Relaxed point defects in ZrSnNi (F-43m)

Each is one defect in a periodic cell, named by the atoms that it adds and removes. Nearby atoms may have rearranged, and its site needn't be the most stable one. Unless it was free, the lattice is the bulk crystal's, which may come from another functional.

One interstitial Ni atom (Ni37Sn36Zr36, charge +2, atomic moments summing to 1.9 μB), relaxed in r2SCAN+rVV10:
109
Lattice="0 -6.0943 12.1886 12.1886 0 6.0943 -6.0943 12.1886 0" pbc="T T T"
Ni 1.52 1.525 1.522
Ni -1.524 4.571 1.523
Sn 0.001 -0.001 3.035
Zr 3.053 -0.002 3.042
Sn 3.047 3.047 3.044
Zr 0.004 3.05 3.034
Zr -3.047 6.098 3.046
Zr 3.043 6.096 3.045
Sn -3.044 9.137 3.046
Sn 0.001 12.187 3.048
Sn -0.005 6.096 3.05
Zr -0.001 9.14 3.052
Ni 1.535 -1.533 4.559
Ni -1.524 1.525 4.606
Ni 4.568 1.523 4.571
Ni 1.529 4.58 4.562
Ni -1.523 7.617 4.577
Ni 4.569 7.618 4.567
Ni 1.523 10.666 4.57
Zr 0.049 -0.049 6.044
Sn 3.057 0.002 6.092
Zr 6.1 0.001 6.095
Sn 9.142 -0.001 6.087
Sn 6.094 3.043 6.097
Zr 9.143 3.041 6.093
Sn 0.029 3.079 6.063
Zr 3.059 3.05 6.089
Sn -3.05 6.103 6.094
Zr 0.005 6.108 6.093
Sn 3.046 6.097 6.094
Zr 6.089 6.093 6.096
Sn 9.138 6.092 6.102
Zr -3.04 9.142 6.095
Sn 0 9.149 6.095
Zr 3.047 9.142 6.094
Sn 6.09 9.141 6.094
Ni 4.569 -1.516 7.618
Ni -1.518 1.524 7.616
Ni 1.484 1.525 7.617
Ni 7.624 1.524 7.619
Ni -1.525 4.535 7.618
Ni 4.566 4.569 7.618
Ni -4.571 7.62 7.618
Ni 1.519 7.62 7.617
Ni 7.619 7.618 7.613
Ni 4.57 10.669 7.616
Zr 0.005 -3.059 9.143
Sn 3.048 -3.043 9.139
Zr 6.093 -3.043 9.139
Zr 3.059 -0.002 9.145
Sn 6.096 0.004 9.138
Zr 9.14 -0.006 9.128
Zr 6.094 3.047 9.136
Sn 9.141 3.049 9.13
Sn 3.055 3.05 9.142
Zr -3.05 6.106 9.145
Sn -0.001 6.106 9.142
Zr 3.05 6.1 9.142
Sn 6.089 6.098 9.137
Sn 3.046 9.141 9.138
Zr 6.095 9.138 9.136
Sn 0.029 -0.029 9.171
Sn -3.08 3.077 9.169
Zr 0.049 3.098 9.192
Ni -1.526 1.524 10.628
Ni 1.53 -1.53 10.672
Ni 7.609 -1.529 10.657
Ni 4.569 1.524 10.664
Ni -4.58 4.58 10.67
Ni 1.533 4.583 10.677
Ni 7.607 4.581 10.654
Ni -1.526 7.619 10.661
Ni 4.57 7.622 10.667
Zr 9.092 3.093 12.14
Zr -0.001 -6.093 12.184
Zr 9.139 -3.057 12.186
Sn -0.002 -3.049 12.184
Zr 3.049 -3.049 12.19
Sn 6.091 -3.049 12.188
Zr 0.002 -0.004 12.201
Sn 3.042 0.001 12.189
Zr 6.082 -0.006 12.184
Sn 9.11 -0.029 12.156
Sn -0.004 3.049 12.199
Zr 3.046 3.045 12.194
Sn 6.081 3.046 12.185
Zr -3.052 3.051 12.199
Sn -3.048 6.096 12.189
Zr 0.002 6.099 12.193
Sn 3.049 6.094 12.192
Zr 6.09 6.094 12.188
Sn 6.095 9.132 12.185
Ni 7.62 -4.568 13.712
Ni 4.57 -1.52 13.71
Ni 10.666 -1.486 13.711
Ni 1.516 1.523 13.711
Ni 7.651 1.523 13.71
Ni -1.523 4.57 13.709
Ni 4.571 4.565 13.712
Zr 6.091 -3.053 15.236
Sn 9.139 -3.057 15.233
Sn 6.08 -0.003 15.235
Sn 3.039 3.046 15.236
Zr 6.082 3.047 15.238
Zr 3.049 6.089 15.235
Sn 6.091 6.09 15.231
Zr 9.092 -0.049 15.282
Ni 10.666 -4.568 16.752
Ni 7.606 -1.534 16.768

Sn in place of one Ni atom (Ni35Sn37Zr36, charge +4), relaxed in r2SCAN+rVV10:
108
Lattice="0 -6.0943 12.1886 12.1886 0 6.0943 -6.0943 12.1886 0" pbc="T T T"
Sn 1.526 1.524 1.523
Ni -1.525 4.564 1.534
Zr -3.05 6.075 3.047
Sn -0.001 6.146 3.049
Sn -3.049 9.087 3.036
Zr 0.004 9.158 3.059
Sn -0.129 -0.124 3.166
Zr 3.181 -0.132 3.18
Zr -0.135 3.178 3.184
Sn 3.165 3.172 3.169
Ni 1.535 -1.522 4.563
Ni -1.529 1.532 4.573
Ni 4.564 1.514 4.57
Ni 1.508 4.573 4.575
Ni -1.522 7.62 4.568
Ni 4.565 7.614 4.565
Ni 1.522 10.669 4.571
Zr 0.001 0.004 6.146
Sn 3.035 0.002 6.149
Zr 6.078 -0.01 6.097
Sn 9.089 -0.004 6.092
Sn 6.067 3.042 6.095
Zr 9.088 3.032 6.096
Sn -3.045 6.089 6.068
Zr -0.003 6.1 6.101
Sn 3.044 6.093 6.096
Zr 6.091 6.073 6.093
Sn 9.138 6.068 6.088
Sn -6.088 9.141 6.068
Zr -3.034 9.139 6.077
Sn 0 9.141 6.095
Zr 3.042 9.133 6.089
Sn 6.091 9.083 6.085
Sn -0.009 3.049 6.152
Zr 3.034 3.045 6.15
Ni 4.568 -1.523 7.617
Ni 1.518 1.525 7.644
Ni 7.591 1.516 7.615
Ni -1.53 4.577 7.62
Ni 4.556 4.562 7.62
Ni -4.562 7.622 7.591
Ni 1.521 7.621 7.614
Ni 7.619 7.593 7.612
Ni 4.57 10.662 7.601
Zr 0.015 -3.05 9.088
Sn 3.05 -3.047 9.089
Zr 6.102 -3.043 9.135
Sn 6.068 -0.002 9.146
Zr 9.088 -0.003 9.137
Sn -3.047 3.045 9.14
Zr 6.071 3.039 9.145
Sn 9.083 3.035 9.14
Zr -3.044 6.096 9.087
Sn 0.002 6.097 9.141
Zr 3.046 6.096 9.139
Sn 6.089 6.066 9.13
Sn 3.046 9.139 9.137
Zr 6.099 9.086 9.129
Sn -0.007 0.003 9.167
Zr 3.047 0.004 9.162
Zr -0.002 3.052 9.164
Sn 3.035 3.052 9.17
Ni 4.581 7.616 10.649
Ni 1.535 -1.521 10.673
Ni 7.62 -1.517 10.659
Ni -1.527 1.525 10.679
Ni 4.565 1.53 10.674
Ni -4.579 4.57 10.662
Ni 1.527 4.587 10.674
Ni 7.613 4.564 10.659
Ni -1.518 7.633 10.661
Sn -0.123 -2.926 12.067
Zr 3.187 -2.912 12.057
Sn -2.923 5.975 12.061
Sn 6.152 -3.04 12.186
Zr 9.166 -3.045 12.183
Zr 6.1 0.009 12.186
Sn 9.14 -0.002 12.19
Zr 0.004 0.053 12.202
Sn 3.046 0.057 12.2
Zr -3.049 2.994 12.189
Sn 6.094 3.046 12.188
Zr 9.133 3.049 12.193
Sn 0.001 3.073 12.195
Zr 3.052 3.071 12.197
Zr 0.057 6.106 12.191
Sn 3.075 6.106 12.183
Zr 6.104 6.09 12.165
Ni 7.645 -4.563 13.712
Ni 4.575 -1.519 13.703
Ni 10.679 -1.52 13.711
Ni 7.616 1.525 13.712
Ni 1.521 1.55 13.721
Ni -1.523 4.578 13.724
Ni 4.579 4.577 13.706
Zr 6.148 -3.047 15.231
Sn 9.168 -3.041 15.233
Sn 6.096 -0.001 15.237
Zr 9.138 0.003 15.231
Zr 3.046 0.054 15.239
Zr 6.092 3.041 15.227
Sn 3.052 3.072 15.238
Sn 0.054 6.106 15.233
Zr 3.068 6.094 15.23
Sn 6.105 6.095 15.178
Ni 10.673 -4.583 16.758
Ni 7.617 -1.537 16.757
Zr 5.966 5.959 18.149

One interstitial Ni atom (Ni37Sn36Zr36, charge +4), relaxed in r2SCAN+rVV10:
109
Lattice="0 -6.0943 12.1886 12.1886 0 6.0943 -6.0943 12.1886 0" pbc="T T T"
Ni 1.521 1.525 1.521
Ni -1.524 4.57 1.521
Sn 0.004 0 3.034
Zr 3.053 -0.004 3.041
Sn 6.097 0 3.048
Zr 0.004 3.048 3.029
Sn 3.049 3.05 3.044
Zr -3.048 6.094 3.044
Zr 3.04 6.093 3.044
Sn -3.043 9.138 3.048
Sn -0.006 6.097 3.051
Zr -0.003 9.134 3.054
Ni 1.536 -1.533 4.56
Ni -1.522 1.524 4.609
Ni 4.571 1.522 4.571
Ni 1.528 4.578 4.563
Ni -1.525 7.613 4.58
Ni 4.566 7.618 4.568
Ni 1.523 10.664 4.571
Zr 0.054 -0.042 6.045
Sn 3.061 0.002 6.088
Zr 6.104 -0.003 6.095
Sn 9.144 0.001 6.086
Zr 3.066 3.048 6.088
Sn 6.098 3.046 6.096
Zr 9.145 3.037 6.092
Sn 0.035 3.083 6.057
Sn -3.05 6.098 6.09
Zr 0.009 6.106 6.091
Sn 3.049 6.098 6.095
Zr 6.088 6.091 6.095
Sn 9.136 6.092 6.102
Sn -6.089 9.137 6.088
Zr -3.037 9.139 6.096
Zr 3.047 9.137 6.094
Sn 6.09 9.144 6.094
Sn 0.002 9.15 6.095
Ni 4.571 -1.519 7.619
Ni -1.516 1.519 7.613
Ni 1.488 1.525 7.617
Ni 7.627 1.521 7.617
Ni -1.524 4.516 7.617
Ni 4.568 4.569 7.618
Ni -4.57 7.617 7.616
Ni 1.518 7.617 7.619
Ni 7.619 7.617 7.614
Ni 4.571 10.668 7.616
Zr 0.009 -3.065 9.145
Sn 3.05 -3.042 9.14
Zr 3.065 -0.007 9.143
Sn 6.099 0.006 9.139
Zr 9.14 -0.013 9.125
Zr 6.096 3.04 9.132
Sn 3.061 3.057 9.145
Sn 9.142 3.052 9.129
Zr -3.052 6.105 9.146
Sn 0.001 6.101 9.144
Zr 3.051 6.099 9.142
Sn 6.091 6.099 9.138
Zr -0.001 9.141 9.138
Sn 3.047 9.142 9.139
Zr 6.094 9.134 9.134
Sn 0.035 -0.023 9.179
Sn -3.084 3.082 9.171
Zr 0.055 3.085 9.195
Ni -1.529 1.525 10.626
Ni 1.53 -1.529 10.671
Ni 7.609 -1.532 10.657
Ni 4.568 1.522 10.663
Ni -4.58 4.579 10.668
Ni 1.532 4.579 10.676
Ni 7.608 4.577 10.655
Ni -1.525 7.616 10.659
Ni 4.572 7.621 10.668
Zr 9.083 3.076 12.138
Zr 3.051 -3.053 12.189
Zr 9.138 -3.063 12.184
Sn -0.001 -3.047 12.184
Sn 6.091 -3.048 12.187
Zr 0 -0.01 12.204
Sn 3.041 0.004 12.19
Zr 6.077 -0.013 12.182
Sn 9.107 -0.026 12.151
Zr -3.055 3.049 12.202
Zr 3.042 3.039 12.195
Sn -0.004 3.054 12.202
Sn 6.076 3.052 12.182
Sn -3.046 6.098 12.19
Zr 0.002 6.097 12.195
Sn 3.048 6.096 12.191
Zr 6.089 6.089 12.188
Ni 7.622 -4.569 13.713
Ni 4.568 -1.521 13.709
Ni 10.67 -1.471 13.712
Ni 1.513 1.522 13.712
Ni 7.644 1.521 13.709
Ni -1.523 4.568 13.71
Ni 4.569 4.565 13.711
Zr 6.091 -3.058 15.233
Sn 9.138 -3.049 15.234
Sn 6.077 -0.002 15.238
Sn 3.037 3.049 15.237
Zr 6.075 3.043 15.236
Zr 3.049 6.084 15.234
Sn 6.09 6.091 15.231
Zr 9.087 -0.038 15.281
Ni 10.667 -4.567 16.749
Ni 7.608 -1.534 16.765
Zr 6.093 6.094 18.276

Sn in place of one Ni atom (Ni35Sn37Zr36, charge +3, atomic moments summing to 0.8 μB), relaxed in r2SCAN+rVV10:
108
Lattice="0 -6.0943 12.1886 12.1886 0 6.0943 -6.0943 12.1886 0" pbc="T T T"
Sn 1.513 1.553 1.536
Ni -1.529 4.57 1.53
Zr -3.048 6.073 3.049
Sn -3.047 9.088 3.037
Sn -0.001 6.148 3.05
Zr 0.004 9.159 3.059
Sn -0.125 -0.125 3.167
Zr 3.173 -0.129 3.17
Zr -0.152 3.193 3.201
Sn 3.166 3.178 3.174
Ni 1.538 -1.528 4.565
Ni -1.533 1.524 4.58
Ni 4.563 1.514 4.569
Ni 1.513 4.578 4.58
Ni -1.521 7.62 4.568
Ni 4.567 7.615 4.566
Ni 1.525 10.67 4.571
Zr -0.001 0.003 6.144
Sn 3.036 -0.001 6.143
Zr 6.08 -0.011 6.096
Sn 9.096 -0.005 6.092
Sn 6.066 3.042 6.092
Zr 9.089 3.033 6.1
Sn -3.045 6.087 6.069
Zr -0.004 6.099 6.101
Sn 3.046 6.093 6.097
Zr 6.092 6.073 6.093
Sn 9.137 6.069 6.086
Sn -6.088 9.141 6.068
Zr -3.034 9.138 6.077
Sn 0.001 9.141 6.093
Zr 3.042 9.133 6.09
Sn 6.091 9.085 6.085
Sn -0.009 3.049 6.154
Zr 3.033 3.045 6.151
Ni 4.567 -1.523 7.614
Ni 1.519 1.524 7.645
Ni 7.591 1.515 7.614
Ni -1.528 4.576 7.623
Ni 4.557 4.562 7.621
Ni -4.562 7.619 7.592
Ni 1.523 7.622 7.614
Ni 7.618 7.594 7.613
Ni 4.57 10.658 7.601
Zr 0.017 -3.052 9.088
Sn 3.051 -3.047 9.089
Zr 6.101 -3.044 9.136
Sn 6.069 -0.006 9.146
Zr 9.091 -0.004 9.14
Sn -3.047 3.044 9.141
Zr 6.071 3.038 9.145
Sn 9.08 3.035 9.143
Zr -3.042 6.094 9.092
Sn 0.004 6.094 9.142
Zr 3.046 6.096 9.14
Sn 6.089 6.065 9.131
Sn 3.046 9.14 9.139
Zr 6.1 9.085 9.129
Sn -0.007 0.001 9.168
Zr 3.048 0.002 9.161
Zr -0.002 3.052 9.165
Sn 3.036 3.052 9.17
Ni 4.582 7.615 10.65
Ni 1.536 -1.519 10.669
Ni 7.621 -1.519 10.66
Ni -1.527 1.525 10.678
Ni 4.565 1.529 10.673
Ni -4.583 4.563 10.658
Ni 1.529 4.585 10.674
Ni 7.609 4.563 10.659
Ni -1.514 7.628 10.656
Sn -0.123 -2.92 12.064
Zr 3.189 -2.913 12.053
Sn -2.929 5.974 12.064
Sn 6.15 -3.041 12.184
Zr 9.165 -3.046 12.184
Zr 6.1 0.007 12.186
Sn 9.139 -0.006 12.191
Zr 0.003 0.055 12.201
Sn 3.046 0.054 12.199
Zr -3.048 2.997 12.187
Sn 6.093 3.046 12.187
Zr 9.136 3.05 12.191
Sn 0.001 3.074 12.194
Zr 3.053 3.071 12.196
Zr 0.052 6.104 12.188
Sn 3.074 6.104 12.183
Zr 6.103 6.089 12.167
Ni 7.645 -4.564 13.712
Ni 4.576 -1.517 13.706
Ni 10.678 -1.522 13.713
Ni 7.616 1.524 13.711
Ni 1.523 1.552 13.72
Ni -1.521 4.573 13.724
Ni 4.579 4.576 13.707
Zr 6.148 -3.049 15.229
Sn 9.168 -3.04 15.236
Sn 6.096 -0.003 15.238
Zr 9.139 0.004 15.231
Zr 3.046 0.055 15.24
Zr 6.093 3.04 15.226
Sn 3.053 3.074 15.239
Sn 0.049 6.102 15.233
Zr 3.067 6.096 15.231
Sn 6.105 6.092 15.183
Ni 10.674 -4.583 16.758
Ni 7.616 -1.537 16.757
Zr 5.978 5.962 18.157

One interstitial Sn atom (Ni36Sn37Zr36, charge +4), relaxed in r2SCAN+rVV10:
109
Lattice="0 -6.0943 12.1886 12.1886 0 6.0943 -6.0943 12.1886 0" pbc="T T T"
Ni 1.489 1.487 1.487
Ni -1.526 4.569 1.523
Sn 2.943 2.947 2.941
Sn -0.003 -0.004 3.047
Zr 3.046 -0.037 3.045
Zr -0.036 3.039 3.042
Sn -0.034 6.092 3.042
Zr -0.011 9.14 3.048
Zr -3.052 6.089 3.061
Sn -3.041 9.132 3.057
Ni 1.527 -1.525 4.572
Ni -1.525 1.526 4.568
Ni 4.572 1.57 4.568
Ni 1.566 4.568 4.569
Sn 4.572 4.58 4.569
Ni -1.525 7.604 4.573
Ni 4.567 7.567 4.574
Ni 1.525 10.666 4.574
Zr -0.008 -0.014 6.093
Sn 3.041 -0.034 6.092
Zr 6.101 -0.036 6.095
Sn 9.145 0.012 6.093
Sn -0.033 3.039 6.096
Zr 9.178 3.047 6.099
Zr -3.05 3.055 6.088
Sn -3.068 6.091 6.098
Zr -0.04 6.091 6.1
Sn -6.091 9.137 6.099
Zr -3.046 9.128 6.093
Sn -0.007 9.128 6.087
Zr 3.043 9.177 6.102
Sn 6.095 9.173 6.101
Zr 2.939 2.935 6.201
Sn 6.194 2.943 6.196
Sn 2.936 6.193 6.2
Zr 6.203 6.202 6.211
Ni 4.574 -1.525 7.605
Ni 1.5 1.499 7.638
Ni -1.528 4.572 7.614
Ni 4.568 4.569 7.576
Ni -4.57 7.618 7.619
Ni 7.637 7.643 7.644
Ni 4.567 10.666 7.615
Ni 7.654 1.488 7.654
Ni 1.483 7.655 7.654
Sn 3.05 -3.051 9.123
Zr 0.015 -3.045 9.142
Zr 6.088 -3.041 9.139
Sn 0.008 -0.009 9.148
Zr 3.054 -0.014 9.138
Sn 6.092 -0.004 9.129
Zr 9.151 -0.009 9.15
Zr -0.013 3.046 9.149
Sn 9.128 3.049 9.146
Sn -3.046 3.053 9.144
Zr -3.048 6.095 9.142
Sn -0.008 6.09 9.144
Sn 3.046 9.144 9.145
Sn 3.038 3.041 9.172
Zr 6.093 3.043 9.179
Zr 3.042 6.098 9.181
Sn 6.089 6.1 9.178
Zr 6.095 9.152 9.156
Ni 1.538 -1.525 10.664
Ni 7.614 -1.52 10.664
Ni -1.527 1.522 10.666
Ni 4.574 1.524 10.666
Ni -4.575 4.575 10.665
Ni 1.525 4.571 10.663
Ni 7.603 4.57 10.668
Ni -1.524 7.622 10.661
Ni 4.571 7.618 10.667
Zr 3.052 -3.054 12.151
Sn 6.099 -3.051 12.158
Sn 0.013 -3.039 12.183
Zr 9.156 -3.047 12.179
Sn -3.019 0.008 12.195
Zr 0.002 -0.001 12.178
Sn 3.046 0.004 12.156
Zr 6.102 0.005 12.152
Sn 9.144 0 12.185
Zr -3.038 3.061 12.19
Sn -0.009 3.054 12.182
Zr 3.048 3.058 12.191
Sn 6.086 3.053 12.203
Sn -3.046 6.092 12.183
Zr 0.001 6.086 12.177
Sn 3.055 6.088 12.197
Zr 6.092 6.095 12.204
Ni 7.644 -4.59 13.69
Ni 10.667 -1.523 13.714
Ni 1.499 1.547 13.689
Ni 7.655 1.564 13.676
Ni -1.524 4.575 13.717
Ni 4.573 4.572 13.729
Ni 4.574 -1.52 13.758
Zr 6.207 -3.155 15.128
Zr 2.934 0.107 15.124
Sn 6.201 0.107 15.132
Sn 9.176 -3.043 15.231
Zr 9.181 0.005 15.231
Sn 3.04 3.075 15.237
Zr 6.101 3.087 15.24
Sn 0.007 6.064 15.229
Zr 3.062 6.098 15.241
Sn 6.098 6.114 15.24
Ni 10.667 -4.557 16.762
Ni 7.571 -1.521 16.761
Zr 12.182 -6.089 18.275

One Zr vacancy (Ni36Sn36Zr35, charge -4), relaxed in r2SCAN+rVV10:
107
Lattice="0 -6.0943 12.1886 12.1886 0 6.0943 -6.0943 12.1886 0" pbc="T T T"
Ni -1.518 4.572 1.516
Ni 1.604 1.604 1.6
Sn 0.005 -0.002 2.892
Zr 3.039 0.013 3.033
Sn 6.091 0.003 3.049
Zr 0.017 3.033 3.029
Zr -3.047 6.095 3.044
Sn -0.001 6.087 3.044
Sn -3.052 9.145 3.043
Zr 0 9.144 3.046
Sn 3.069 3.071 3.069
Zr 3.051 6.105 3.052
Ni 1.523 -1.518 4.57
Ni -1.512 1.52 4.562
Ni 4.591 1.537 4.586
Ni 1.533 4.587 4.583
Ni -1.522 7.617 4.572
Ni 4.574 7.627 4.58
Ni 1.524 10.673 4.577
Zr 0.01 -0.002 6.048
Sn 3.067 0.002 6.083
Zr 6.141 0.006 6.096
Sn 9.294 0.003 6.094
Zr -3.041 3.043 6.082
Sn 0.009 3.042 6.08
Zr 9.159 3.037 6.081
Zr 3.058 3.052 6.098
Sn 6.108 3.07 6.1
Sn -3.051 6.093 6.101
Zr 0.001 6.094 6.094
Sn 3.051 6.109 6.103
Zr 6.095 6.139 6.102
Zr -3.049 9.142 6.094
Sn 0.006 9.144 6.095
Zr 3.061 9.16 6.11
Sn 6.095 9.292 6.098
Ni 4.576 -1.522 7.616
Ni 1.534 1.522 7.61
Ni 7.622 1.525 7.614
Ni -1.512 4.561 7.602
Ni 4.573 4.579 7.628
Ni -4.578 7.613 7.616
Ni 1.507 7.606 7.628
Ni 7.612 7.619 7.617
Ni 4.494 10.589 7.695
Sn 3.038 -3.055 9.141
Zr 6.082 -3.053 9.145
Sn 0.005 -0.014 9.117
Zr 3.05 -0.009 9.139
Sn 6.101 0.002 9.138
Zr 9.16 -0.01 9.125
Sn -3.028 3.026 9.117
Zr 0.004 3.038 9.136
Sn 3.048 3.045 9.143
Zr 6.105 3.049 9.142
Sn 9.148 3.046 9.134
Sn -0.016 6.084 9.146
Zr 6.082 9.156 9.131
Zr -0.013 -3.065 9.151
Zr -3.064 6.081 9.156
Zr 3.042 6.091 9.151
Sn 6.091 6.106 9.16
Sn 3.022 9.121 9.163
Ni -4.495 4.493 10.589
Ni 1.519 -1.525 10.663
Ni 7.6 -1.528 10.672
Ni -1.51 1.505 10.652
Ni 4.57 1.525 10.664
Ni 1.515 4.561 10.667
Ni 7.617 4.573 10.67
Ni -1.533 7.609 10.67
Ni 4.557 7.605 10.684
Sn 0 -3.2 12.185
Zr 3.031 -3.063 12.2
Sn 6.074 -3.049 12.189
Zr 9.134 -3.05 12.189
Sn -3.048 0.002 12.186
Zr 0.001 -0.045 12.181
Sn 3.042 -0.007 12.186
Zr 6.094 0.001 12.188
Sn 9.142 -0.002 12.168
Sn -0.013 3.028 12.186
Zr 3.045 3.046 12.198
Zr -3.061 3.057 12.176
Sn 6.091 3.051 12.195
Sn -3.204 6.09 12.191
Zr -0.046 6.087 12.19
Sn 3.022 6.089 12.203
Zr 6.088 6.094 12.232
Sn 6.091 9.14 12.185
Ni 7.595 -4.564 13.704
Ni 4.579 -1.504 13.718
Ni 10.66 -1.514 13.69
Ni 1.521 1.519 13.711
Ni 7.624 1.517 13.694
Ni -1.525 4.572 13.707
Ni 4.569 4.575 13.716
Zr 6.096 -3.04 15.239
Sn 9.118 -3.024 15.213
Sn 6.095 0.021 15.238
Zr 9.145 -0.001 15.228
Sn 3.047 3.055 15.243
Zr 6.107 3.065 15.252
Zr 3.057 6.108 15.252
Sn 6.091 6.094 15.386
Ni 10.586 -4.491 16.68
Ni 7.609 -1.5 16.754

Ni in place of one Sn atom (Ni37Sn35Zr36, charge -4), relaxed in r2SCAN+rVV10:
108
Lattice="0 -6.0943 12.1886 12.1886 0 6.0943 -6.0943 12.1886 0" pbc="T T T"
Sn -3.045 6.094 0
Ni 1.467 1.473 1.467
Ni -1.507 4.587 1.516
Sn 0.001 0 3.036
Zr 3.05 0.23 3.047
Zr 0.221 3.051 3.046
Zr 3.05 5.868 3.042
Zr -3.036 6.115 3.043
Zr 0.002 9.139 3.038
Ni 3.047 3.046 3.05
Sn -0.003 6.105 3.057
Sn -3.046 9.222 3.054
Sn 0.001 12.179 3.058
Ni 1.516 -1.503 4.582
Ni -1.5 1.523 4.576
Ni 4.63 1.469 4.624
Ni 1.472 4.626 4.621
Ni -1.541 7.643 4.574
Ni 4.579 7.597 4.569
Ni 1.538 10.641 4.566
Zr 3.054 3.047 5.868
Sn -0.004 -3.035 6.097
Zr 0.019 0.016 6.084
Sn 3.062 -0.003 6.101
Zr 6.113 -0.018 6.109
Sn 9.142 -0.009 6.089
Sn 6.106 3.033 6.095
Zr -3.03 3.052 6.086
Sn 0.001 3.06 6.098
Zr 9.147 3.054 6.093
Sn -3.052 6.106 6.099
Zr -0.012 6.109 6.108
Sn 3.039 6.093 6.095
Zr 6.086 6.076 6.076
Sn -0.002 9.14 6.101
Zr 3.053 9.124 6.083
Sn 6.093 9.124 6.087
Zr -3.054 9.154 6.115
Ni 4.57 -1.537 7.642
Ni 1.519 1.517 7.601
Ni 7.646 1.527 7.63
Ni -1.532 4.579 7.631
Ni 4.589 4.579 7.599
Ni -4.58 7.624 7.627
Ni 1.523 7.624 7.633
Ni 7.624 7.627 7.618
Ni 4.567 10.648 7.613
Sn 0.001 -0.001 9.14
Zr 3.041 0.001 9.14
Sn 6.104 0.003 9.139
Zr 9.161 0.007 9.143
Sn -3.044 3.045 9.141
Zr 0.012 3.041 9.136
Sn 3.057 3.046 9.061
Zr 6.12 3.055 9.129
Sn 9.219 3.059 9.14
Zr 3.056 6.086 9.134
Sn 6.1 6.098 9.127
Sn 3.05 9.137 9.142
Zr 6.104 9.147 9.144
Zr 6.091 -3.051 9.157
Zr -0.017 -3.043 9.15
Sn 3.035 -3.048 9.218
Zr -3.048 6.102 9.154
Sn -0.004 6.097 9.155
Ni 4.577 1.541 10.64
Ni 1.51 -1.515 10.68
Ni 7.637 -1.52 10.658
Ni -1.518 1.522 10.666
Ni -4.575 4.556 10.654
Ni 1.526 4.566 10.655
Ni 7.629 4.583 10.66
Ni -1.521 7.611 10.687
Ni 4.577 7.614 10.667
Sn -0.009 -3.057 12.184
Zr 9.138 -3.051 12.196
Sn 6.097 -3.039 12.187
Zr 0.017 -0.014 12.201
Sn 3.06 0.004 12.177
Zr 6.114 0.015 12.171
Sn 9.159 0.005 12.186
Sn 0.002 3.047 12.188
Zr 3.046 3.038 12.166
Zr -3.039 3.05 12.195
Sn 6.101 3.052 12.175
Sn -3.059 6.091 12.188
Zr -0.012 6.104 12.203
Sn 3.036 6.089 12.182
Zr 6.094 6.096 12.185
Zr 3.046 -3.045 12.411
Ni 7.602 -4.583 13.705
Ni 4.627 -1.471 13.656
Ni 10.659 -1.524 13.717
Ni 1.519 1.508 13.695
Ni 7.635 1.536 13.704
Ni -1.516 4.587 13.702
Ni 4.568 4.562 13.7
Sn 9.066 -3.057 15.234
Zr 5.881 -3.05 15.237
Sn 6.1 -0.001 15.22
Zr 9.141 -0.008 15.24
Sn 3.048 2.968 15.22
Zr 6.09 3.034 15.231
Zr 3.037 6.071 15.226
Sn 6.084 6.088 15.228
Ni 10.645 -4.575 16.741
Ni 7.607 -1.516 16.764
Zr 6.081 6.077 18.266
